Relaxed structures from a DFT study of interstitial F in amorphous In-Zn oxide (In:Zn = 1:3)

They can include metastable forms and reference structures, such as a clean host or a free molecule. Learned potentials proposed many of the starting structures, and made any amorphous part.

A periodic cell (FIn18O81Zn54, charge -1), relaxed in r2SCAN:
154
Lattice="12.3941 0 0 0 12.3941 0 0 0 12.3941" pbc="T T T"
Zn 8.142 9.873 0.079
Zn 9.234 0.696 0.282
Zn 10.501 7.44 0.381
O 10.096 9.314 0.404
Zn 1.346 8.344 0.451
O 8.774 2.823 0.703
Zn 8.886 4.81 0.668
O 0.696 4.732 0.827
O 8.206 11.607 0.95
Zn 1.608 11.966 0.952
O 0.641 1.407 1.132
O 6.937 5 1.232
O 4.808 11.408 1.163
O 5.704 1.746 1.387
O 7.029 8.998 1.423
O 12.343 11.098 1.435
Zn 6.503 12.287 1.353
In 6.5 7.047 1.538
O 12.167 7.699 1.502
O 10.081 5.904 1.638
O 3.278 4.568 1.68
Zn 3.037 6.654 1.929
In 1.512 3.114 1.988
Zn 7.121 3.09 2.023
O 2.525 8.756 1.982
Zn 4.023 0.887 2.057
O 10.128 0.885 2.202
In 11.318 9.544 2.21
Zn 10.288 2.78 2.256
Zn 3.71 10.263 2.318
In 12.188 5.76 2.44
Zn 11.936 0.318 2.49
O 2.665 11.936 2.629
O 4.852 6.704 2.776
O 11.985 3.534 2.949
Zn 4.725 4.643 2.963
Zn 8.011 9.198 3.005
Zn 8.903 12.071 3.062
O 2.847 2.076 3.192
O 7.009 0.138 3.301
O 8.859 3.581 3.331
O 7.872 7.185 3.334
O 9.673 10.202 3.348
O 1.63 6.305 3.383
In 9.162 5.614 3.646
O 6.003 3.335 3.696
Zn 1.651 8.322 3.68
O 4.674 9.849 3.98
O 12.265 9.014 4.113
Zn 6.052 11.124 4.236
O 11.131 5.769 4.345
Zn 4.812 7.864 4.34
O 0.02 0.183 4.364
Zn 2.106 0.358 4.375
Zn 6.432 1.601 4.475
Zn 3.406 3.046 4.745
O 7.423 9.791 4.82
Zn 12.012 3.925 4.883
O 4.203 4.787 4.955
Zn 0.244 10.682 5.036
Zn 8.962 2.973 5.142
O 2.964 8.008 5.142
Zn 11.452 7.527 5.228
Zn 7.701 7.379 5.311
O 9.237 12.362 5.307
O 1.513 3.864 5.394
In 2.33 5.88 5.379
Zn 6.144 4.321 5.519
In 9.445 10.136 5.508
O 7.979 5.355 5.575
O 2.059 11.079 5.598
O 5.985 0.121 5.725
Zn 3.519 9.849 5.652
O 9.602 7.99 5.79
O 3.235 1.456 5.889
O 10.718 2.812 5.857
O 7.34 2.595 5.993
O 5.905 7.635 6.007
In 11.126 0.643 6.116
O 0.558 6.93 6.302
O 11.226 10.769 6.454
Zn 7.746 12.23 6.503
Zn 6.422 9.488 6.587
O 4.811 10.444 7.004
O 0.62 0.781 7.096
In 1.728 2.504 7.062
In 4.534 0.312 7.218
O 3.104 6.187 7.361
O 8.174 9.789 7.41
Zn 5.012 6.631 7.476
Zn 1.87 7.868 7.525
Zn 1.732 11.41 7.493
O 5.971 4.857 7.595
In 8.117 5.133 7.671
Zn 7.466 2.011 7.847
Zn 10.624 3.297 7.842
Zn 11.844 6.339 7.804
Zn 9.24 8.154 7.797
O 0.312 3.847 7.992
O 10.282 5.274 8.145
O 10.604 1.31 8.268
O 2.468 9.499 8.255
Zn 11.249 10.093 8.323
O 7.886 0.101 8.371
O 5.609 1.748 8.408
O 11.02 8.158 8.53
O 3.005 3.119 8.648
O 3.065 12.346 8.646
O 8.577 3.331 8.66
O 8.147 6.896 8.828
Zn 4.427 9.668 8.784
In 2.109 5.111 8.904
Zn 12.251 0.517 8.95
O 0.986 6.883 9.036
O 5.201 7.823 9.046
O 0.393 11.079 8.969
In 4.99 3.687 9.083
Zn 8.096 10.479 9.254
F 5.946 10.931 9.453
Zn 9.616 0.3 9.673
O 10.031 10.763 9.68
Zn 0.017 3.197 9.777
Zn 6.479 0.523 9.891
Zn 9.635 6.093 9.915
Zn 6.9 7.809 10.091
O 3.884 5.319 10.225
Zn 12.143 7.813 10.172
In 1.848 10.264 10.214
O 0.789 1.508 10.289
In 2.872 1.196 10.374
O 1.104 4.561 10.643
O 7.796 9.304 10.719
In 8.717 3.04 10.809
O 6.184 3.422 10.812
O 3.784 9.518 10.795
O 8.173 1.055 10.852
In 4.112 7.399 10.865
O 4.899 0.567 10.988
O 10.932 3.192 11.112
O 8.488 5.105 11.164
O 11.028 6.524 11.166
O 0.397 9.221 11.341
O 10.743 0.143 11.528
Zn 10.961 10.577 11.5
Zn 6.49 5.102 11.623
O 2.366 11.8 11.586
Zn 11.87 4.859 11.731
Zn 4.359 11.197 11.709
O 5.981 6.943 11.765
Zn 12.008 1.51 11.906
O 3.233 2.653 11.876
Zn 5.154 2.246 12.026
In 2.68 4.689 12.009
O 2.682 6.884 12.318

A periodic cell (FIn18O81Zn54, charge -1), relaxed in HSE06:
154
Lattice="12.3941 0 0 0 12.3941 0 0 0 12.3941" pbc="T T T"
Zn 8.141 9.861 0.091
Zn 9.224 0.698 0.281
Zn 10.522 7.448 0.377
O 10.114 9.323 0.406
Zn 1.358 8.334 0.454
O 8.782 2.828 0.702
Zn 8.884 4.808 0.661
O 0.697 4.737 0.831
O 8.192 11.612 0.943
Zn 1.617 11.968 0.968
O 0.649 1.412 1.13
O 6.943 5.006 1.221
O 4.821 11.365 1.151
O 5.69 1.749 1.381
O 7.063 8.954 1.432
Zn 6.485 12.281 1.363
In 6.49 7.033 1.534
O 12.169 7.704 1.515
O 12.37 11.098 1.486
O 10.088 5.904 1.624
O 3.277 4.556 1.66
Zn 3.039 6.645 1.927
In 1.496 3.123 1.98
Zn 7.111 3.101 2.022
O 2.531 8.756 1.986
Zn 4.024 0.925 2.077
O 10.124 0.882 2.208
In 11.325 9.551 2.208
Zn 10.272 2.774 2.27
Zn 3.72 10.265 2.329
In 12.195 5.765 2.434
Zn 11.934 0.329 2.496
O 2.703 11.963 2.635
O 4.856 6.7 2.77
O 11.984 3.542 2.942
Zn 4.707 4.639 2.971
Zn 8.021 9.159 3.028
Zn 8.895 12.05 3.04
O 2.822 2.108 3.188
O 7.006 0.136 3.303
O 8.857 3.606 3.332
O 7.865 7.154 3.348
O 9.678 10.184 3.345
O 1.631 6.294 3.384
In 9.181 5.623 3.617
O 5.998 3.331 3.697
Zn 1.651 8.313 3.675
O 4.678 9.848 3.992
O 12.269 9.022 4.104
O 11.13 5.783 4.32
Zn 4.808 7.862 4.342
Zn 6.057 11.126 4.257
O 0.014 0.195 4.374
Zn 2.099 0.356 4.385
Zn 6.455 1.597 4.483
Zn 3.362 3.056 4.758
O 7.429 9.797 4.821
Zn 12.009 3.921 4.873
O 4.19 4.785 4.954
Zn 0.237 10.692 5.037
O 2.964 8.004 5.141
Zn 8.945 3.068 5.169
Zn 11.455 7.538 5.21
Zn 7.716 7.338 5.323
O 9.24 12.336 5.329
O 1.502 3.878 5.42
In 2.325 5.887 5.383
Zn 6.136 4.305 5.527
In 9.445 10.133 5.503
O 8.014 5.317 5.594
O 2.053 11.075 5.604
O 5.984 0.123 5.739
Zn 3.519 9.854 5.653
O 10.709 2.814 5.849
O 9.6 7.995 5.789
O 3.22 1.458 5.892
O 7.334 2.592 5.999
O 5.921 7.618 6.003
In 11.114 0.647 6.115
O 0.551 6.932 6.293
O 11.221 10.765 6.447
Zn 7.745 12.21 6.517
Zn 6.421 9.472 6.577
O 4.815 10.445 7.008
O 0.609 0.789 7.086
In 1.716 2.504 7.069
In 4.531 0.331 7.211
O 3.1 6.199 7.355
O 8.173 9.794 7.404
Zn 5.013 6.629 7.483
Zn 1.869 7.865 7.523
Zn 1.738 11.417 7.501
O 5.973 4.854 7.605
In 8.112 5.128 7.689
Zn 10.643 3.302 7.833
Zn 11.837 6.351 7.799
Zn 9.24 8.154 7.795
Zn 7.454 2.024 7.856
O 0.299 3.827 8.006
O 10.276 5.282 8.139
O 10.609 1.307 8.264
O 2.46 9.502 8.262
Zn 11.251 10.105 8.317
O 7.869 0.113 8.38
O 5.594 1.756 8.409
O 11.018 8.171 8.53
O 3.005 3.178 8.592
O 3.068 12.382 8.632
O 8.582 3.337 8.664
O 8.146 6.892 8.824
Zn 4.42 9.664 8.782
Zn 12.258 0.517 8.939
In 2.112 5.125 8.899
O 0.978 6.873 9.022
O 0.401 11.079 8.977
In 4.973 3.69 9.078
O 5.2 7.823 9.053
Zn 8.093 10.475 9.252
F 5.943 10.924 9.476
Zn 9.598 0.312 9.658
O 10.026 10.779 9.665
Zn 0.068 3.189 9.8
Zn 6.469 0.533 9.89
Zn 9.639 6.086 9.907
Zn 6.901 7.814 10.094
O 3.872 5.334 10.219
Zn 12.142 7.805 10.163
In 1.84 10.245 10.217
O 0.805 1.489 10.289
In 2.873 1.151 10.399
O 1.12 4.581 10.644
O 7.81 9.301 10.721
O 8.174 1.085 10.845
In 8.763 3.042 10.804
O 6.146 3.435 10.798
O 3.766 9.496 10.791
In 4.119 7.394 10.869
O 4.893 0.552 10.994
O 10.951 3.196 11.109
O 8.495 5.087 11.154
O 11.024 6.526 11.163
O 0.413 9.199 11.336
O 10.734 0.146 11.533
Zn 10.921 10.582 11.478
Zn 6.503 5.097 11.615
O 2.363 11.773 11.589
Zn 11.883 4.867 11.724
Zn 4.361 11.17 11.709
O 3.23 2.658 11.832
O 5.978 6.938 11.765
Zn 12.016 1.493 11.899
Zn 5.146 2.244 12.012
In 2.69 4.688 12
O 2.699 6.875 12.319
